Relaxed structures from a DFT study of CHC adsorbed on Hf/N-terminated HfN(100)

They can include metastable forms and reference structures, such as a clean host or a free molecule. Learned potentials proposed many of the starting structures, and made any amorphous part.

A slab (C2HHf40N40), relaxed in rev-vdW-DF2 with the first 40 atoms held:
83
Lattice="10.1277 0 0 0 10.1277 0 0 0 25" pbc="T T F"
N 0.01 0 6
Hf 5.074 0 6
N 3.048 1.013 6
Hf 8.112 1.013 6
Hf 1.023 2.026 6
N 6.087 2.026 6
Hf 4.061 3.038 6
N 9.125 3.038 6
N 2.035 4.051 6
Hf 7.099 4.051 6
Hf 0.01 5.064 6
N 5.074 5.064 6
Hf 3.048 6.077 6
N 8.112 6.077 6
N 1.023 7.089 6
Hf 6.087 7.089 6
N 4.061 8.102 6
Hf 9.125 8.102 6
Hf 2.035 9.115 6
N 7.099 9.115 6
Hf 0.01 0 8.265
N 5.074 0 8.265
Hf 3.048 1.013 8.265
N 8.112 1.013 8.265
N 1.023 2.026 8.265
Hf 6.087 2.026 8.265
N 4.061 3.038 8.265
Hf 9.125 3.038 8.265
Hf 2.035 4.051 8.265
N 7.099 4.051 8.265
N 0.01 5.064 8.265
Hf 5.074 5.064 8.265
N 3.048 6.077 8.265
Hf 8.112 6.077 8.265
Hf 1.023 7.089 8.265
N 6.087 7.089 8.265
Hf 4.061 8.102 8.265
N 9.125 8.102 8.265
N 2.035 9.115 8.265
Hf 7.099 9.115 8.265
Hf 8.154 1.025 10.525
Hf 0.981 2.012 10.525
Hf 4.059 3.046 10.517
Hf 7.123 4.036 10.532
Hf 10.124 5.045 10.534
N 5.081 5.052 10.548
Hf 3.05 6.092 10.531
Hf 6.084 7.076 10.529
Hf 9.14 8.13 10.534
Hf 2.006 9.134 10.532
Hf 5.076 10.121 10.516
N 3.045 1.02 10.564
N 6.09 2.02 10.568
N 9.124 3.045 10.584
N 2.031 4.05 10.567
N 8.116 6.083 10.569
N 1.019 7.088 10.57
N 4.052 8.117 10.551
N 7.102 9.116 10.564
N 0.012 10.119 10.583
Hf 3.051 1.01 12.708
N 8.021 0.977 12.714
Hf 6.084 2.031 12.71
N 1.117 2.055 12.713
Hf 2.042 4.064 12.711
Hf 5.065 5.075 12.7
Hf 8.106 6.06 12.717
Hf 1.024 7.113 12.718
Hf 4.068 8.094 12.699
Hf 7.093 9.104 12.709
N 5.072 0 12.841
N 4.062 3.041 12.843
N 7.096 4.046 12.841
N 0.013 5.076 12.842
N 9.117 8.1 12.832
N 2.038 9.128 12.83
Hf 9.149 2.97 12.938
N 3.039 6.088 12.86
N 6.093 7.083 12.857
Hf 10.105 0.091 13.005
C 9.558 1.742 14.756
C 9.932 0.618 15.264
H 10.084 0.166 16.243

A slab (C2HHf40N40), relaxed in rev-vdW-DF2 with the first 40 atoms held:
83
Lattice="10.1277 0 0 0 10.1277 0 0 0 25" pbc="T T F"
N 0.01 0 6
Hf 5.074 0 6
N 3.048 1.013 6
Hf 8.112 1.013 6
Hf 1.023 2.026 6
N 6.087 2.026 6
Hf 4.061 3.038 6
N 9.125 3.038 6
N 2.035 4.051 6
Hf 7.099 4.051 6
Hf 0.01 5.064 6
N 5.074 5.064 6
Hf 3.048 6.077 6
N 8.112 6.077 6
N 1.023 7.089 6
Hf 6.087 7.089 6
N 4.061 8.102 6
Hf 9.125 8.102 6
Hf 2.035 9.115 6
N 7.099 9.115 6
Hf 0.01 0 8.265
N 5.074 0 8.265
Hf 3.048 1.013 8.265
N 8.112 1.013 8.265
N 1.023 2.026 8.265
Hf 6.087 2.026 8.265
N 4.061 3.038 8.265
Hf 9.125 3.038 8.265
Hf 2.035 4.051 8.265
N 7.099 4.051 8.265
N 0.01 5.064 8.265
Hf 5.074 5.064 8.265
N 3.048 6.077 8.265
Hf 8.112 6.077 8.265
Hf 1.023 7.089 8.265
N 6.087 7.089 8.265
Hf 4.061 8.102 8.265
N 9.125 8.102 8.265
N 2.035 9.115 8.265
Hf 7.099 9.115 8.265
Hf 8.124 0.971 10.525
Hf 1.008 2.002 10.532
Hf 4.048 3.041 10.529
N 2.023 4.044 10.547
Hf 7.093 4.049 10.516
Hf 0.018 5.066 10.517
Hf 3.063 6.075 10.531
Hf 6.106 7.119 10.532
Hf 9.111 8.144 10.525
Hf 2.016 9.128 10.534
Hf 5.102 10.113 10.534
N 0.017 0.001 10.583
N 3.054 1.009 10.569
N 6.088 2.023 10.564
N 9.119 3.035 10.567
N 5.089 5.073 10.551
N 8.119 6.08 10.564
N 1.022 7.094 10.567
N 4.06 8.106 10.57
N 7.091 9.113 10.583
Hf 3.032 1.019 12.717
N 8.076 1.104 12.714
Hf 6.076 2.031 12.709
Hf 9.13 3.041 12.71
Hf 2.046 4.06 12.7
Hf 5.065 5.057 12.699
Hf 8.109 6.074 12.708
Hf 1.036 7.083 12.711
N 9.154 8.008 12.714
Hf 4.085 8.101 12.718
N 5.071 0.008 12.832
N 1.018 2.03 12.841
N 7.099 4.053 12.841
N 0.012 5.063 12.843
N 6.099 7.087 12.831
N 2.048 9.112 12.842
N 4.054 3.032 12.857
N 3.059 6.086 12.86
Hf 10.07 10.104 12.938
Hf 7.191 9.148 13.005
C 8.842 9.697 14.756
C 7.717 9.327 15.264
H 7.259 9.174 16.24

A slab (C2HHf40N40), relaxed in rev-vdW-DF2 with the first 40 atoms held:
83
Lattice="10.1277 0 0 0 10.1277 0 0 0 25" pbc="T T F"
N 0.01 0 6
Hf 5.074 0 6
N 3.048 1.013 6
Hf 8.112 1.013 6
Hf 1.023 2.026 6
N 6.087 2.026 6
Hf 4.061 3.038 6
N 9.125 3.038 6
N 2.035 4.051 6
Hf 7.099 4.051 6
Hf 0.01 5.064 6
N 5.074 5.064 6
Hf 3.048 6.077 6
N 8.112 6.077 6
N 1.023 7.089 6
Hf 6.087 7.089 6
N 4.061 8.102 6
Hf 9.125 8.102 6
Hf 2.035 9.115 6
N 7.099 9.115 6
Hf 0.01 0 8.265
N 5.074 0 8.265
Hf 3.048 1.013 8.265
N 8.112 1.013 8.265
N 1.023 2.026 8.265
Hf 6.087 2.026 8.265
N 4.061 3.038 8.265
Hf 9.125 3.038 8.265
Hf 2.035 4.051 8.265
N 7.099 4.051 8.265
N 0.01 5.064 8.265
Hf 5.074 5.064 8.265
N 3.048 6.077 8.265
Hf 8.112 6.077 8.265
Hf 1.023 7.089 8.265
N 6.087 7.089 8.265
Hf 4.061 8.102 8.265
N 9.125 8.102 8.265
N 2.035 9.115 8.265
Hf 7.099 9.115 8.265
Hf 5.086 0.023 10.53
Hf 8.089 1.025 10.53
Hf 1.023 2.026 10.531
Hf 4.084 3.026 10.53
Hf 7.087 4.028 10.53
Hf 0.006 5.066 10.53
Hf 3.046 6.073 10.53
Hf 6.087 7.089 10.531
Hf 9.127 8.106 10.53
Hf 2.039 9.113 10.53
N 0.004 0.005 10.557
N 3.05 1.013 10.56
N 6.087 2.026 10.559
N 9.123 3.038 10.56
N 2.042 4.046 10.557
N 5.074 5.062 10.56
N 8.107 6.07 10.557
N 1.023 7.089 10.55
N 4.066 8.108 10.557
N 7.099 9.117 10.56
Hf 3.047 1.012 12.716
Hf 9.126 3.039 12.716
Hf 2.031 4.053 12.707
Hf 5.073 5.065 12.716
Hf 8.115 6.081 12.707
Hf 1.023 7.089 12.71
Hf 4.059 8.098 12.707
Hf 7.1 9.114 12.716
Hf 0.014 10.125 12.707
N 8.124 1.006 12.812
N 4.049 3.045 12.812
N 7.106 4.063 12.812
N 5.067 10.115 12.812
N 1.023 2.025 12.852
Hf 6.086 2.025 12.923
N 0.005 5.065 12.854
N 3.047 6.072 12.854
N 6.087 7.089 12.852
N 9.126 8.107 12.854
N 2.04 9.114 12.854
C 6.087 2.026 15.161
C 6.087 2.027 16.39
H 6.087 2.027 17.463

A slab (C2HHf40N40), relaxed in rev-vdW-DF2 with the first 40 atoms held:
83
Lattice="10.1277 0 0 0 10.1277 0 0 0 25" pbc="T T F"
N 0.01 0 6
Hf 5.074 0 6
N 3.048 1.013 6
Hf 8.112 1.013 6
Hf 1.023 2.026 6
N 6.087 2.026 6
Hf 4.061 3.038 6
N 9.125 3.038 6
N 2.035 4.051 6
Hf 7.099 4.051 6
Hf 0.01 5.064 6
N 5.074 5.064 6
Hf 3.048 6.077 6
N 8.112 6.077 6
N 1.023 7.089 6
Hf 6.087 7.089 6
N 4.061 8.102 6
Hf 9.125 8.102 6
Hf 2.035 9.115 6
N 7.099 9.115 6
Hf 0.01 0 8.265
N 5.074 0 8.265
Hf 3.048 1.013 8.265
N 8.112 1.013 8.265
N 1.023 2.026 8.265
Hf 6.087 2.026 8.265
N 4.061 3.038 8.265
Hf 9.125 3.038 8.265
Hf 2.035 4.051 8.265
N 7.099 4.051 8.265
N 0.01 5.064 8.265
Hf 5.074 5.064 8.265
N 3.048 6.077 8.265
Hf 8.112 6.077 8.265
Hf 1.023 7.089 8.265
N 6.087 7.089 8.265
Hf 4.061 8.102 8.265
N 9.125 8.102 8.265
N 2.035 9.115 8.265
Hf 7.099 9.115 8.265
Hf 8.103 1.01 10.527
Hf 1.013 2.031 10.534
Hf 4.054 3.039 10.53
N 2.031 4.058 10.545
Hf 7.107 4.07 10.534
Hf 10.122 5.066 10.531
Hf 3.049 6.082 10.527
Hf 6.084 7.093 10.472
Hf 9.11 8.093 10.521
Hf 2.041 9.117 10.513
Hf 5.075 10.108 10.536
N 3.047 1.009 10.552
N 6.08 2.028 10.571
N 9.117 3.037 10.551
N 5.072 5.061 10.578
N 8.108 6.082 10.611
N 1.018 7.093 10.561
N 4.056 8.1 10.6
N 7.106 9.112 10.611
N 0.006 10.121 10.562
N 6.056 7.038 12.577
Hf 0.007 0.009 12.705
Hf 3.039 1.032 12.705
Hf 6.084 2.014 12.715
Hf 9.125 3.036 12.709
Hf 2.017 4.043 12.697
Hf 5.02 5.026 12.738
Hf 1.027 7.087 12.706
N 5.06 0.031 12.815
N 7.093 4.05 12.837
N 3.024 6.069 12.819
Hf 4.044 8.123 12.832
N 9.188 8.118 12.767
N 2.04 9.116 12.848
Hf 7.106 9.098 12.828
N 8.102 0.996 12.86
N 1.013 2.022 12.868
N 4.059 3.04 12.863
N 10.122 5.069 12.872
Hf 8.151 6.096 12.915
C 5.82 7.343 14.011
C 7.038 7.1 14.673
H 7.076 7.332 15.746
